Relaxed crystal structures

MgAlSi (Pnma), relaxed in PBE:
{"group": "Pnma", "cell": {"a": 6.594, "b": 4.034, "c": 8.071}, "sites": [["Mg", "4c", 0.0357, 0.75, 0.3269], ["Al", "4c", 0.3582, 0.25, 0.4322], ["Si", "4c", 0.2404, 0.25, 0.1214]]}

LiY2Si2 (P4/mbm), relaxed in PBE:
{"group": "P4/mbm", "cell": {"a": 7.154, "c": 4.186}, "sites": [["Li", "2a", 0, 0, 0], ["Y", "4h", 0.1785, 0.6785, 0.5], ["Si", "4g", 0.3818, 0.8818, 0]]}

Li4NiZnSi2 (P-4m2), relaxed in PBE:
{"group": "P-4m2", "cell": {"a": 4.129, "c": 5.909}, "sites": [["Ni", "1a", 0, 0, 0], ["Zn", "1c", 0.5, 0.5, 0.5], ["Si", "2g", 0, 0.5, 0.2257], ["Li", "1b", 0.5, 0.5, 0], ["Li", "1d", 0, 0, 0.5], ["Li", "2g", 0, 0.5, 0.7608]]}
